Relaxed structures from a DFT study of La on Al's site in In3AlAs4 (P-43m)

They can include metastable forms and reference structures, such as a clean host or a free molecule. Learned potentials proposed many of the starting structures, and made any amorphous part.

A periodic cell (Al5As24In18La), relaxed in r2SCAN+rVV10:
48
Lattice="-5.9727 -5.9727 5.9727 -5.9727 5.9727 5.9727 -5.9727 0 -11.9455" pbc="T T T"
As -7.362 1.376 -7.461
In -8.864 -2.889 -5.965
Al -5.933 0.008 -6.017
In -8.882 2.889 -5.985
La -11.951 -5.892 -5.949
As -4.572 1.469 -4.605
As -7.33 -1.359 -4.535
As -10.514 1.423 -4.544
As -10.249 -4.277 -4.278
In -3.067 -0.002 -3.079
In -5.975 -2.979 -2.981
In -14.868 -0.03 -3.02
In -8.963 0.001 -2.998
In -11.933 -2.886 -2.898
In -11.946 2.889 -2.904
As -7.403 1.444 -1.465
As -4.527 -1.443 -1.444
As -10.514 -1.345 -1.365
As -13.396 1.378 -1.361
As -10.498 4.516 -1.438
Al -5.967 0.013 -0.079
In -8.96 -2.951 -0.003
In -8.962 2.958 -0.004
Al -11.955 0.011 0.08
As -13.396 -1.446 1.441
As -7.409 -1.345 1.361
As -4.522 1.38 1.359
As -7.426 4.512 1.433
As -10.517 1.442 1.462
In -5.985 -2.885 2.89
In -5.971 2.893 2.901
In -11.946 -2.978 2.976
In -8.958 0 2.996
In -3.055 -0.033 3.018
In -14.85 -0.001 3.077
As -7.65 -4.291 4.276
As -4.362 4.304 4.354
As -10.586 -1.364 4.534
As -7.404 1.423 4.538
As -4.577 -1.444 4.575
As -13.343 1.466 4.605
In -9.048 -2.898 5.952
Al -11.985 0.002 6.018
Al -5.976 0.005 5.973
In -9.044 2.884 5.972
As -7.375 -1.445 7.369
As -10.558 1.374 7.457
As -7.603 4.283 7.599

A periodic cell (Al5As24In18La, charge +2), relaxed in r2SCAN+rVV10:
48
Lattice="-5.9727 -5.9727 5.9727 -5.9727 5.9727 5.9727 -5.9727 0 -11.9455" pbc="T T T"
As -10.544 -1.549 -7.369
As -7.484 1.375 -7.422
In -8.785 -2.955 -6.008
Al -11.945 -0.055 -5.971
Al -5.983 0.002 -6.035
In -9.016 2.979 -6.004
La -11.965 -5.142 -5.921
As -10.526 1.39 -4.57
As -4.599 1.446 -4.649
As -13.339 4.532 -4.573
As -7.326 -1.4 -4.505
As -10.019 -4.19 -4.035
In -3.147 -0.173 -3.176
In -14.912 -0.145 -2.987
In -8.971 -0.007 -3.026
In -11.959 2.942 -3.028
In -5.978 2.949 -3.021
In -11.979 -2.93 -2.802
As -13.358 1.36 -1.472
As -7.409 1.411 -1.465
As -4.544 -1.469 -1.405
As -10.494 -1.351 -1.366
As -10.546 4.468 -1.415
Al -5.962 0.023 -0.051
In -8.951 -2.967 -0.003
In -8.955 2.922 -0.008
Al -11.952 0.027 0.067
As -13.38 -1.474 1.404
As -7.417 -1.371 1.385
As -7.382 4.464 1.414
As -10.508 1.425 1.466
As -4.561 1.381 1.467
In -5.931 -2.96 2.826
In -3.016 -0.141 2.967
In -8.945 -0.007 3.015
In -11.945 2.946 3.025
In -5.958 2.962 3.036
In -14.794 -0.174 3.149
As -7.867 -4.246 4.052
As -10.594 -1.392 4.499
As -13.329 1.434 4.636
As -7.384 1.385 4.559
As -4.596 4.572 4.58
In -9.128 -2.956 5.968
Al -11.946 -0.01 6.031
In -8.913 2.961 5.979
As -7.372 -1.564 7.359
As -10.439 1.371 7.405

A periodic cell (Al5As24In18La, charge +2, atomic moments summing to 1.1 μB), relaxed in r2SCAN+rVV10:
48
Lattice="-5.9727 -5.9727 5.9727 -5.9727 5.9727 5.9727 -5.9727 0 -11.9455" pbc="T T T"
As -7.448 1.365 -7.433
In -8.789 -2.92 -6.002
Al -5.959 -0.002 -6.027
In -8.986 2.962 -6
La -11.984 -5.255 -5.889
As -10.517 1.38 -4.561
As -4.567 1.435 -4.626
As -7.313 -1.384 -4.517
As -10.022 -4.164 -4.049
In -3.108 -0.158 -3.127
In -14.903 -0.124 -2.986
In -8.955 -0.019 -3.012
In -11.958 2.923 -3.003
In -5.965 2.945 -3.021
In -11.964 -2.907 -2.805
As -7.41 1.427 -1.477
As -4.555 -1.467 -1.407
As -13.372 1.358 -1.438
As -10.537 4.468 -1.424
As -10.493 -1.343 -1.348
Al -5.97 0.04 -0.062
In -8.953 -2.978 -0.004
In -8.96 2.924 -0.009
Al -11.945 0.035 0.075
As -13.365 -1.479 1.403
As -7.414 -1.357 1.356
As -4.55 1.387 1.44
As -7.392 4.466 1.412
As -10.505 1.434 1.474
In -5.945 -2.935 2.814
In -3.035 -0.113 2.977
In -8.953 -0.019 2.999
In -11.952 2.954 3.012
In -5.96 2.96 3.013
In -14.814 -0.167 3.114
As -7.843 -4.217 4.071
As -10.603 -1.384 4.497
As -4.578 -1.538 4.568
As -13.349 1.432 4.61
As -7.394 1.381 4.55
As -4.582 4.529 4.575
In -9.121 -2.924 5.961
Al -11.966 -0.017 6.012
Al -5.973 -0.04 5.973
In -8.957 2.937 5.976
As -7.372 -1.545 7.368
As -10.48 1.35 7.412
As -7.405 4.464 7.401

A periodic cell (Al5As24In18La, charge -2), relaxed in r2SCAN+rVV10:
48
Lattice="-5.9727 -5.9727 5.9727 -5.9727 5.9727 5.9727 -5.9727 0 -11.9455" pbc="T T T"
As -7.368 1.33 -7.507
As -10.424 4.365 -7.452
Al -11.912 0.035 -5.975
Al -5.888 0.055 -6.013
In -8.808 2.917 -6.004
La -11.358 -5.28 -5.879
In -8.826 -2.729 -5.928
As -13.251 4.56 -4.588
As -7.234 -1.284 -4.489
As -10.516 1.476 -4.529
As -9.759 -3.87 -3.801
In -3.122 -0.057 -3.105
In -9.008 -0.033 -2.996
In -11.936 -2.86 -2.885
In -12.072 2.928 -2.893
In -6.099 -3.066 -2.842
As -4.564 -1.463 -1.419
As -7.408 1.417 -1.449
As -10.548 -1.309 -1.292
As -13.508 1.361 -1.326
As -10.541 4.416 -1.312
In -8.856 -3.001 -0.118
Al -5.958 0.02 -0.033
Al -11.968 0.067 0.136
In -8.899 2.955 0.06
As -10.49 -4.456 1.349
As -7.417 -1.368 1.387
As -4.531 1.403 1.409
As -13.322 -1.457 1.494
As -10.525 1.496 1.527
As -7.358 4.542 1.46
In -15.696 -0.622 2.348
In -6.085 -2.997 2.923
In -2.984 -0.131 2.895
In -11.906 -2.999 3.018
In -8.995 -0.021 3.008
In -5.969 2.922 2.985
As -7.633 -4.51 4.378
As -13.547 1.204 4.443
As -4.594 -1.453 4.513
As -10.579 -1.37 4.601
As -7.432 1.42 4.565
In -9.018 -2.965 5.922
Al -12.001 0.118 5.992
In -8.926 3.035 6.039
As -7.361 -1.457 7.338
As -10.491 1.43 7.443
In -8.958 -0.127 8.923

A periodic cell (Al5As24In18La, charge -3, atomic moments summing to 0.5 μB), relaxed in r2SCAN+rVV10:
48
Lattice="-5.9727 -5.9727 5.9727 -5.9727 5.9727 5.9727 -5.9727 0 -11.9455" pbc="T T T"
As -7.344 1.304 -7.496
As -10.413 4.307 -7.473
La -11.187 -5.203 -6.039
Al -11.896 0.051 -5.995
Al -5.857 0.063 -6
In -8.796 2.884 -6.011
In -8.811 -2.654 -5.893
As -13.157 4.593 -4.614
As -10.53 1.477 -4.524
As -7.206 -1.251 -4.449
As -9.744 -3.867 -3.792
In -3.091 -0.042 -3.089
In -9.035 -0.034 -2.981
In -5.943 2.971 -2.957
In -11.949 -2.897 -2.923
In -6.094 -3.071 -2.824
In -12.121 2.89 -2.85
As -4.556 -1.454 -1.425
As -7.421 1.408 -1.435
As -10.589 -1.325 -1.293
As -13.612 1.329 -1.263
As -10.554 4.429 -1.315
In -8.864 -2.989 -0.124
Al -5.96 0.01 -0.036
Al -12.012 0.048 0.146
In -8.899 2.981 0.055
As -10.471 -4.45 1.365
As -7.417 -1.375 1.402
As -4.513 1.381 1.395
As -13.371 -1.461 1.52
As -10.541 1.499 1.508
As -7.345 4.544 1.469
In -15.804 -0.631 2.298
In -6.086 -3.024 2.937
In -2.943 -0.155 2.869
In -9.015 -0.018 3.006
In -5.973 2.874 2.973
As -7.629 -4.512 4.434
As -4.589 -1.445 4.505
As -13.551 1.202 4.451
As -10.598 -1.366 4.606
As -7.446 1.408 4.574
In -9.02 -2.943 5.932
Al -12.001 0.128 5.992
In -8.893 3.08 6.058
As -7.354 -1.434 7.326
As -10.492 1.439 7.424
In -8.986 -0.141 8.902

A periodic cell (Al5As24In18La, charge -1, atomic moments summing to 0.4 μB), relaxed in r2SCAN+rVV10:
48
Lattice="-5.9727 -5.9727 5.9727 -5.9727 5.9727 5.9727 -5.9727 0 -11.9455" pbc="T T T"
As -7.377 1.362 -7.496
In -8.884 -2.78 -6.062
Al -5.899 0.068 -6.003
In -8.926 2.9 -6.046
La -11.335 -5.53 -5.593
As -7.327 -1.291 -4.582
As -10.531 1.429 -4.555
As -4.513 1.483 -4.576
As -9.759 -3.799 -3.826
In -6.118 -2.991 -2.962
In -9.005 -0.029 -2.999
In -3.05 -0.029 -3.025
In -12.044 2.938 -2.999
In -5.998 2.968 -2.999
In -11.986 -2.852 -2.899
As -4.608 -1.456 -1.457
As -13.454 1.393 -1.395
As -7.441 1.419 -1.45
As -10.58 4.436 -1.379
As -10.581 -1.306 -1.323
In -8.953 -2.96 -0.074
Al -5.986 0.007 -0.041
In -8.973 2.947 0.033
Al -11.989 0.082 0.105
As -13.406 -1.465 1.411
As -7.424 -1.402 1.387
As -4.538 1.412 1.36
As -7.416 4.512 1.438
As -10.554 1.471 1.515
In -6.068 -3.021 2.941
In -3.012 -0.069 2.897
In -6.003 2.889 2.929
In -9.001 -0.034 2.982
In -14.963 -0.163 3.067
As -4.492 4.376 4.422
As -7.468 -4.582 4.477
As -10.568 -1.431 4.541
As -4.611 -1.416 4.465
As -7.444 1.402 4.531
As -13.376 1.324 4.605
In -8.98 -3.006 5.876
Al -5.971 0.017 5.946
Al -11.924 -0.013 6.042
In -9.005 2.975 5.952
As -7.388 -1.46 7.319
As -10.5 1.413 7.437
As -7.415 4.49 7.354
In -8.941 -0.097 8.92

A periodic cell (Al5As24In18La, charge +1, atomic moments summing to 0.5 μB), relaxed in r2SCAN+rVV10:
48
Lattice="-5.9727 -5.9727 5.9727 -5.9727 5.9727 5.9727 -5.9727 0 -11.9455" pbc="T T T"
As -7.381 1.341 -7.438
In -8.864 -2.81 -6.003
Al -5.907 0.02 -5.973
In -8.923 2.84 -5.97
As -7.345 -1.334 -4.511
As -10.571 1.421 -4.526
As -4.547 1.467 -4.541
As -10.129 -4.043 -4.058
In -5.995 -2.982 -2.982
In -9.007 0.008 -2.983
In -3.01 0.005 -3.005
In -12.048 2.956 -2.974
In -6.029 2.986 -3.002
In -12.073 -2.829 -2.837
As -4.545 -1.449 -1.464
As -13.468 1.393 -1.401
As -7.434 1.426 -1.449
As -10.557 4.501 -1.44
As -10.55 -1.336 -1.341
Al -5.989 -0.035 -0.076
In -8.987 -2.954 0.01
La -17.273 0.074 0.025
In -8.993 2.958 -0.016
Al -12 0.046 0.063
As -4.544 1.355 1.322
As -13.462 -1.427 1.413
As -7.428 -1.388 1.399
As -7.453 4.535 1.401
As -10.551 1.447 1.452
In -6.093 2.822 2.813
In -6.047 -2.962 2.948
In -3.004 -0.035 2.918
In -9.005 -0.017 2.977
In -14.859 -0.032 3.139
As -4.288 4.131 4.137
As -7.448 -4.518 4.488
As -10.572 -1.427 4.519
As -4.56 -1.429 4.494
As -7.446 1.401 4.528
As -13.341 1.466 4.623
In -9.009 -2.991 5.907
Al -5.954 0.013 5.918
Al -11.945 -0.021 6.002
In -8.995 2.964 5.957
As -7.375 -1.454 7.297
As -10.549 1.436 7.409
As -7.43 4.49 7.376
In -8.907 -0.012 8.818

A periodic cell (Al5As24In18La, charge +1, atomic moments summing to 0.5 μB), relaxed in r2SCAN+rVV10:
48
Lattice="-5.9727 -5.9727 5.9727 -5.9727 5.9727 5.9727 -5.9727 0 -11.9455" pbc="T T T"
La -5.75 -0.02 -11.31
As -7.371 1.398 -7.504
In -8.805 -2.801 -6.104
In -8.957 2.943 -6.093
Al -5.892 0.069 -6.026
As -7.315 -1.305 -4.582
As -10.514 1.442 -4.587
As -4.5 1.465 -4.565
As -10.014 -3.988 -4.125
In -5.98 -2.939 -3.029
In -8.964 0.026 -3.027
In -2.974 0.018 -2.984
In -11.988 2.862 -2.956
In -5.992 2.967 -3.022
In -12.005 -2.799 -2.91
As -4.566 -1.408 -1.463
As -7.416 1.431 -1.456
As -10.545 4.562 -1.534
As -10.494 -1.332 -1.377
As -13.414 1.353 -1.4
In -9.007 2.98 -0.073
In -8.942 -2.955 -0.019
Al -5.993 -0.006 -0.027
Al -11.957 0.017 0.069
As -13.416 -1.464 1.386
As -7.407 -1.41 1.419
As -4.563 1.437 1.358
As -10.532 1.465 1.426
As -7.484 4.52 1.39
In -6.036 2.943 2.89
In -6.033 -3.001 2.973
In -8.986 -0.002 2.955
In -3.126 0.018 2.996
In -14.766 0.003 3.08
As -4.553 4.443 4.415
As -10.55 -1.429 4.495
As -7.431 1.419 4.504
As -7.386 -4.568 4.557
As -4.631 -1.428 4.555
As -13.283 1.482 4.597
In -8.977 -2.991 5.883
In -9.136 2.841 5.874
Al -11.965 -0.069 5.99
Al -6.015 0.033 5.977
As -7.446 -1.416 7.35
As -10.608 1.36 7.422
As -7.78 4.199 7.607
In -8.99 -0.025 8.925

A periodic cell (Al5As24In18La, charge +1, atomic moments summing to 0.5 μB), relaxed in r2SCAN+rVV10:
48
Lattice="-5.9727 -5.9727 5.9727 -5.9727 5.9727 5.9727 -5.9727 0 -11.9455" pbc="T T T"
As -7.461 1.423 -7.488
In -8.819 -2.884 -6.042
Al -5.986 0.065 -6.047
In -9.017 3.005 -6.035
La -12.131 -5.359 -5.526
As -10.518 1.422 -4.565
As -4.598 1.48 -4.629
As -7.33 -1.345 -4.541
As -9.99 -4.065 -4.029
In -3.136 -0.065 -3.133
In -5.99 -2.954 -2.953
In -8.955 0.028 -3.015
In -11.956 2.903 -2.963
In -14.974 -0.081 -2.937
In -11.956 -2.803 -2.801
As -7.414 1.455 -1.453
As -4.565 -1.409 -1.401
As -13.382 1.367 -1.412
As -10.555 4.523 -1.436
As -10.481 -1.285 -1.327
In -8.947 -2.945 0.006
Al -5.981 0.067 -0.012
In -8.985 2.964 -0.008
Al -11.961 0.054 0.11
As -13.397 -1.458 1.411
As -7.41 -1.355 1.395
As -7.434 4.499 1.429
As -10.524 1.472 1.487
As -4.562 1.463 1.46
In -5.988 -2.941 2.893
In -11.954 -2.983 2.97
In -3.107 -0.089 3.003
In -8.957 0.012 2.997
In -14.804 -0.099 3.125
In -5.977 3.033 3.052
As -7.691 -4.38 4.222
As -10.59 -1.365 4.513
As -4.631 -1.478 4.602
As -7.407 1.419 4.551
As -13.33 1.462 4.625
As -4.646 4.629 4.648
In -9.082 -2.94 5.905
In -9.052 2.891 5.948
Al -11.979 -0.013 6.035
Al -6.024 -0.001 6.017
As -7.438 -1.488 7.399
As -10.537 1.368 7.443
As -7.574 4.33 7.512

A periodic cell (Al5As24In18La), relaxed in r2SCAN+rVV10:
48
Lattice="-5.9727 -5.9727 5.9727 -5.9727 5.9727 5.9727 -5.9727 0 -11.9455" pbc="T T T"
As -7.444 1.424 -7.502
Al -5.989 0.047 -6.062
In -8.846 -2.904 -5.998
In -9.009 2.978 -6.038
As -7.318 -1.365 -4.567
As -10.506 1.393 -4.564
As -4.583 1.445 -4.645
As -10.192 -4.304 -4.306
In -3.085 -0.056 -3.124
In -5.968 -2.971 -2.985
In -8.938 -0.02 -3.015
In -11.901 -2.907 -2.929
In -14.987 -0.072 -2.91
In -11.919 2.831 -2.901
As -7.407 1.449 -1.478
As -10.53 4.528 -1.459
As -4.527 -1.431 -1.423
As -10.512 -1.35 -1.382
As -13.392 1.339 -1.362
Al -5.96 0.063 -0.061
In -8.96 -2.962 -0.021
In -8.986 2.957 -0.026
Al -11.96 -0.009 0.084
La -0.421 0.363 0.34
As -7.393 -1.342 1.323
As -13.397 -1.487 1.413
As -4.502 1.424 1.408
As -7.42 4.477 1.414
As -10.518 1.435 1.454
In -5.96 -2.894 2.846
In -11.938 -3.003 2.946
In -3.097 -0.099 3.048
In -8.941 -0.014 2.964
In -5.931 2.985 2.997
In -14.832 -0.046 3.055
As -7.704 -4.263 4.144
As -10.607 -1.352 4.499
As -7.394 1.404 4.52
As -4.64 -1.474 4.619
As -13.35 1.457 4.579
As -4.67 4.583 4.638
In -9.064 -2.894 5.898
In -9.067 2.822 5.942
Al -12.016 -0.006 5.997
Al -6.042 -0.015 6.023
As -7.458 -1.466 7.427
As -10.576 1.326 7.442
As -7.674 4.147 7.653

A periodic cell (Al5As24In18La), relaxed in r2SCAN+rVV10:
48
Lattice="-5.9727 -5.9727 5.9727 -5.9727 5.9727 5.9727 -5.9727 0 -11.9455" pbc="T T T"
As -10.484 -1.507 -7.431
As -7.398 1.324 -7.43
La -11.35 -5.363 -6.566
Al -5.937 -0.012 -6.011
In -8.881 2.834 -5.928
In -8.867 -2.89 -5.827
As -13.202 4.659 -4.709
As -4.596 1.451 -4.588
As -7.321 -1.349 -4.467
As -10.551 1.395 -4.521
As -10.274 -4.334 -4.146
In -14.81 -0.144 -3.069
In -3.115 -0.06 -3.075
In -8.998 -0.002 -2.961
In -12.024 3.019 -3.045
In -5.987 -3.008 -2.933
In -11.981 -2.921 -2.841
As -7.414 1.45 -1.464
As -4.532 -1.488 -1.404
As -13.453 1.447 -1.422
As -10.527 4.466 -1.414
As -10.563 -1.343 -1.346
Al -5.973 0.006 -0.095
In -9.008 -2.954 0.011
Al -11.991 0.076 0.044
In -8.95 2.961 0.022
As -7.467 -1.314 1.35
As -13.405 -1.421 1.424
As -4.549 1.329 1.383
As -10.537 1.454 1.469
As -7.4 4.522 1.459
In -6.106 -2.872 2.881
In -2.925 -0.114 2.887
In -6.017 2.824 2.913
In -11.96 -2.961 2.973
In -9.01 -0.001 3.023
In -14.839 -0.063 3.15
As -7.778 -4.308 4.288
As -4.321 4.165 4.32
As -10.621 -1.359 4.571
As -7.436 1.387 4.575
As -13.362 1.457 4.656
Al -5.918 -0.027 5.913
In -9.113 -2.919 5.994
Al -11.948 0.057 6.072
In -8.892 3.013 6.064
As -7.314 -1.515 7.307
As -10.492 1.437 7.52

A periodic cell (Al11As48In36La, charge +1, atomic moments summing to 0.6 μB), relaxed in r2SCAN+rVV10:
96
Lattice="5.9727 11.9455 5.9727 5.9727 5.9727 -11.9455 -5.9727 11.9455 -5.9727" pbc="T T T"
As 1.416 16.54 -13.435
In 3.077 8.912 -11.988
Al 0.103 11.896 -11.963
In 2.98 14.98 -11.987
Al -0.004 17.94 -11.96
In -2.961 14.93 -11.934
In 3.008 20.936 -11.93
As 1.448 13.401 -10.554
As 4.538 10.536 -10.527
As -1.428 16.517 -10.525
As 4.542 16.501 -10.53
As 1.433 19.366 -10.535
As 4.577 22.489 -10.508
In -2.864 12.02 -9.107
In 0.027 8.967 -8.963
In 2.981 11.973 -8.98
In 0.008 14.938 -8.992
In 5.964 14.938 -8.972
In 3.001 17.947 -8.977
In 6.009 20.913 -8.966
In 2.996 23.885 -8.95
In 5.963 9.084 -8.872
In 5.885 26.821 -8.86
In 2.855 6.045 -8.848
As 1.463 16.47 -7.456
As 4.538 7.436 -7.401
As 1.427 10.545 -7.411
As -1.426 13.409 -7.414
As 4.553 13.364 -7.408
As 7.399 16.495 -7.427
As 4.572 19.352 -7.418
As 7.484 22.437 -7.433
As 1.434 22.456 -7.405
As 7.427 10.59 -7.339
As 4.549 25.229 -7.318
In 2.963 8.971 -5.971
Al -0.01 11.965 -5.986
In 8.825 14.836 -5.99
In 2.997 14.926 -5.991
In -2.899 15.06 -5.983
Al 0.046 17.898 -6.038
Al 5.984 17.913 -5.979
In 3.021 20.921 -5.991
Al 0.012 5.916 -5.894
Al 5.929 11.931 -5.938
La -5.544 11.389 -5.641
As -1.488 10.566 -4.568
As 1.422 13.39 -4.554
As 4.557 16.477 -4.558
As 1.493 19.279 -4.642
As 7.408 19.374 -4.578
As 4.636 22.446 -4.605
As 1.4 7.431 -4.537
As 4.507 10.505 -4.524
As 7.332 13.313 -4.495
As -1.355 16.565 -4.53
As -4.385 13.674 -4.386
As 10.124 16.259 -4.273
In -0.018 20.793 -3.149
In -2.995 6.036 -3.006
In 2.972 6.003 -3.002
In -0.037 9.004 -3.001
In 5.972 8.961 -2.989
In 2.98 11.973 -2.983
In 5.97 14.944 -2.967
In 0.029 14.962 -2.98
In 3.008 17.908 -2.998
In -0.029 2.952 -2.922
In -2.918 12.081 -2.919
As 1.777 22.15 -1.889
As 4.664 19.241 -1.458
As 1.427 4.568 -1.446
As -1.428 7.428 -1.434
As 4.554 7.393 -1.438
As 1.425 10.527 -1.446
As -1.341 13.418 -1.355
As 4.542 13.378 -1.416
As 1.453 16.516 -1.413
As 7.37 16.459 -1.355
As -1.421 19.376 -1.433
In 3.126 20.811 -0.093
Al 0.001 5.986 -0.006
In 2.984 8.962 -0.027
Al 0.051 11.941 0.039
Al 5.983 11.942 -0.004
In 2.996 14.941 0.019
Al 0.016 17.953 -0.001
As 1.429 7.414 1.416
As 4.531 10.521 1.407
As 7.384 13.403 1.417
As 1.415 19.446 1.402
As 1.475 13.361 1.457
As 4.527 16.475 1.487
In 2.989 5.997 2.981
In 3.054 11.979 3.037
As 4.673 13.255 4.642

A periodic cell (Al11As48In36La), relaxed in r2SCAN+rVV10:
96
Lattice="5.9727 11.9455 5.9727 5.9727 5.9727 -11.9455 -5.9727 11.9455 -5.9727" pbc="T T T"
La 0.012 17.919 -17.89
As 1.426 16.484 -13.384
In 2.987 14.927 -11.953
Al -0.001 17.911 -11.951
Al 0.008 11.947 -11.944
In 2.983 20.907 -11.942
As 4.542 10.507 -10.519
As 1.435 13.369 -10.524
As -1.429 16.485 -10.522
As 4.548 16.475 -10.524
As 1.427 19.34 -10.524
As 4.542 22.469 -10.518
In 2.985 11.94 -8.963
In -0.003 14.915 -8.974
In 5.969 14.917 -8.959
In 2.994 17.91 -8.976
In 5.965 20.901 -8.967
In 2.978 23.88 -8.954
In 5.977 9.044 -8.871
In 5.959 26.794 -8.884
As 4.541 7.394 -7.409
As 1.426 10.511 -7.404
As -1.432 13.368 -7.405
As 4.535 13.365 -7.4
As 1.439 16.465 -7.434
As 7.404 16.475 -7.406
As 4.552 19.333 -7.413
As 1.422 22.45 -7.398
As 7.358 22.508 -7.433
As 7.406 10.58 -7.335
As 4.515 25.273 -7.349
Al -0.003 5.977 -5.964
In 2.973 8.939 -5.978
Al -0.003 11.938 -5.975
In 8.869 14.835 -5.967
In 2.982 14.924 -5.977
In -2.894 15.018 -5.972
Al 0.041 17.915 -6.022
Al 5.977 17.906 -5.979
In 3.009 20.909 -5.99
In 8.883 20.975 -5.987
Al 5.923 11.94 -5.934
As 4.548 16.478 -4.553
As 1.471 19.304 -4.611
As 7.412 19.334 -4.554
As 4.604 22.439 -4.585
As 1.422 7.396 -4.539
As -1.436 10.512 -4.548
As 4.512 10.49 -4.536
As 7.332 13.328 -4.503
As 1.423 13.368 -4.546
As -1.36 16.554 -4.54
As -4.312 13.624 -4.316
As 10.282 16.25 -4.326
In 0.009 20.813 -3.074
In 3.06 23.875 -3.061
In 2.985 5.968 -2.99
In -0.005 8.954 -2.988
In 5.97 8.952 -2.992
In 2.972 11.936 -2.981
In 0.006 14.934 -2.991
In 5.956 14.936 -2.966
In -2.983 17.918 -2.985
In 2.993 17.907 -2.997
In 5.989 20.895 -2.997
In -2.917 11.951 -2.919
In 8.881 17.9 -2.913
As 1.639 22.236 -1.654
As 4.596 19.303 -1.46
As 1.43 4.535 -1.433
As -1.428 7.392 -1.43
As 4.547 7.392 -1.439
As 1.424 10.501 -1.425
As -1.387 13.388 -1.388
As 4.534 13.36 -1.422
As 1.43 16.495 -1.432
As 7.356 16.466 -1.367
As -1.428 19.349 -1.429
Al 0 5.961 -0.002
In 2.989 8.943 -0.004
Al 0.001 11.929 0
Al 5.969 11.933 0.004
In 2.98 14.927 -0.008
In 8.951 14.922 0.013
Al 0 17.917 -0.001
In 3.06 20.826 -0.016
As 1.427 7.388 1.426
As 4.542 10.502 1.429
As 1.39 13.38 1.39
As 7.394 13.361 1.438
As 4.512 16.536 1.386
As 1.424 19.356 1.422
In 2.921 11.941 2.919
In 5.963 15.004 2.907
In 2.98 17.928 2.981
As 4.335 13.584 4.331

A periodic cell (Al11As48In36La), relaxed in r2SCAN+rVV10:
96
Lattice="5.9727 11.9455 5.9727 5.9727 5.9727 -11.9455 -5.9727 11.9455 -5.9727" pbc="T T T"
La 0.08 17.729 -17.801
As 1.637 19.611 -16.278
In 2.965 11.98 -14.929
In 3.056 17.962 -14.855
As 4.542 13.375 -13.363
As 1.421 16.5 -13.392
As 4.537 25.338 -13.358
As 4.592 19.366 -13.305
In 2.981 14.939 -11.953
Al 0.025 11.92 -11.933
Al 5.968 11.934 -11.936
Al -0.007 17.91 -11.942
Al 5.976 17.895 -11.916
In 2.981 20.913 -11.926
Al 5.961 23.898 -11.93
As 4.531 10.516 -10.507
As 1.431 13.376 -10.528
As 7.388 13.371 -10.513
As -1.439 16.495 -10.509
As 4.532 16.482 -10.507
As 1.416 19.35 -10.518
As 7.363 19.356 -10.526
As 4.529 22.482 -10.498
As 7.378 25.36 -10.52
In -2.909 11.963 -9.051
In 2.977 11.952 -8.955
In -0.003 14.916 -8.971
In 2.986 17.926 -8.961
In 8.907 17.939 -8.98
In 5.958 20.907 -8.951
In 2.864 5.989 -8.85
In 0 8.95 -8.947
In 5.971 9.05 -8.862
In 8.952 11.958 -8.943
In 5.956 14.917 -8.947
In 2.966 23.897 -8.936
In 5.927 26.791 -8.853
As 10.402 19.467 -7.501
As 4.538 7.403 -7.396
As 1.42 10.521 -7.399
As -1.433 13.376 -7.399
As 4.534 13.362 -7.382
As 1.436 16.466 -7.433
As 7.386 16.487 -7.401
As 4.545 19.343 -7.396
As 1.41 22.459 -7.391
As 7.383 22.493 -7.425
As 7.403 10.584 -7.325
As 4.515 25.255 -7.312
In 2.976 2.982 -5.95
In 2.961 8.942 -5.968
Al -0.011 11.937 -5.967
In 8.825 14.826 -5.961
In 2.976 14.923 -5.968
In -2.9 15.025 -5.974
Al 0.032 17.899 -6.012
Al 5.96 17.904 -5.96
In 2.995 20.915 -5.978
In 8.912 20.949 -5.984
Al -0.019 5.95 -5.922
Al 5.906 11.921 -5.916
As 1.457 19.299 -4.613
As 7.392 19.351 -4.551
As 4.598 22.437 -4.575
As 1.405 7.402 -4.531
As -1.455 10.524 -4.539
As 4.487 10.489 -4.513
As 7.301 13.321 -4.491
As 1.409 13.376 -4.54
As 4.528 16.482 -4.534
As -1.376 16.554 -4.523
As 10.182 16.218 -4.257
In -0.005 20.81 -3.082
In 2.977 5.983 -2.981
In -0.016 8.964 -2.978
In 5.959 8.95 -2.976
In 2.96 11.953 -2.964
In -0.004 14.936 -2.975
In 2.979 17.919 -2.98
In 5.941 14.939 -2.948
As 1.673 22.218 -1.716
As 1.424 4.547 -1.431
As 4.544 7.392 -1.419
As 1.415 10.51 -1.418
As 4.522 13.369 -1.4
As 1.417 16.506 -1.419
As 4.603 19.285 -1.437
As 7.339 16.468 -1.344
In 2.981 8.95 0.004
Al 5.957 11.933 0.019
In 2.963 14.933 0.012
In 3.062 20.829 -0.028
As 4.52 10.515 1.446
As 7.375 13.381 1.437
As 4.493 16.517 1.434
In 5.945 14.978 2.957

A periodic cell (Al5As24In18La), relaxed in r2SCAN+rVV10:
48
Lattice="-5.9727 -5.9727 5.9727 -5.9727 5.9727 5.9727 -5.9727 0 -11.9455" pbc="T T T"
As -10.267 4.195 -7.62
As -10.472 -1.473 -7.419
As -7.351 1.342 -7.447
La -11.548 -5.547 -6.316
Al -11.877 -0.008 -6.015
Al -5.901 0.001 -6.017
In -8.837 -2.882 -5.889
In -8.84 2.847 -5.947
As -13.278 -1.476 -4.613
As -4.558 1.465 -4.602
As -13.27 4.561 -4.614
As -7.291 -1.347 -4.499
As -10.504 1.408 -4.53
As -10.198 -4.262 -4.146
In -3.075 -0.039 -3.086
In -14.808 -0.094 -3.04
In -8.954 -0.003 -2.977
In -11.965 2.982 -3.003
In -11.942 -2.887 -2.847
As -7.38 1.453 -1.471
As -4.502 -1.466 -1.422
As -13.396 1.437 -1.409
As -10.482 4.487 -1.425
As -10.514 -1.328 -1.342
Al -5.939 0.018 -0.095
In -8.956 -2.944 0.004
In -8.918 2.965 0.011
Al -11.942 0.076 0.058
As -13.368 -1.418 1.422
As -7.405 -1.322 1.351
As -4.505 1.354 1.366
As -7.373 4.53 1.446
As -10.491 1.46 1.473
In -6.022 -2.882 2.884
In -2.937 -0.082 2.922
In -5.972 2.849 2.899
In -11.925 -2.961 2.969
In -8.955 -0.005 3.009
In -11.929 2.981 3.021
In -14.804 -0.043 3.128
As -7.736 -4.27 4.259
As -10.584 -1.349 4.554
As -7.392 1.404 4.556
As -13.322 1.466 4.641
In -9.065 -2.891 5.982
In -8.906 2.98 6.024
Al -11.922 0.055 6.054
As -10.467 1.429 7.492
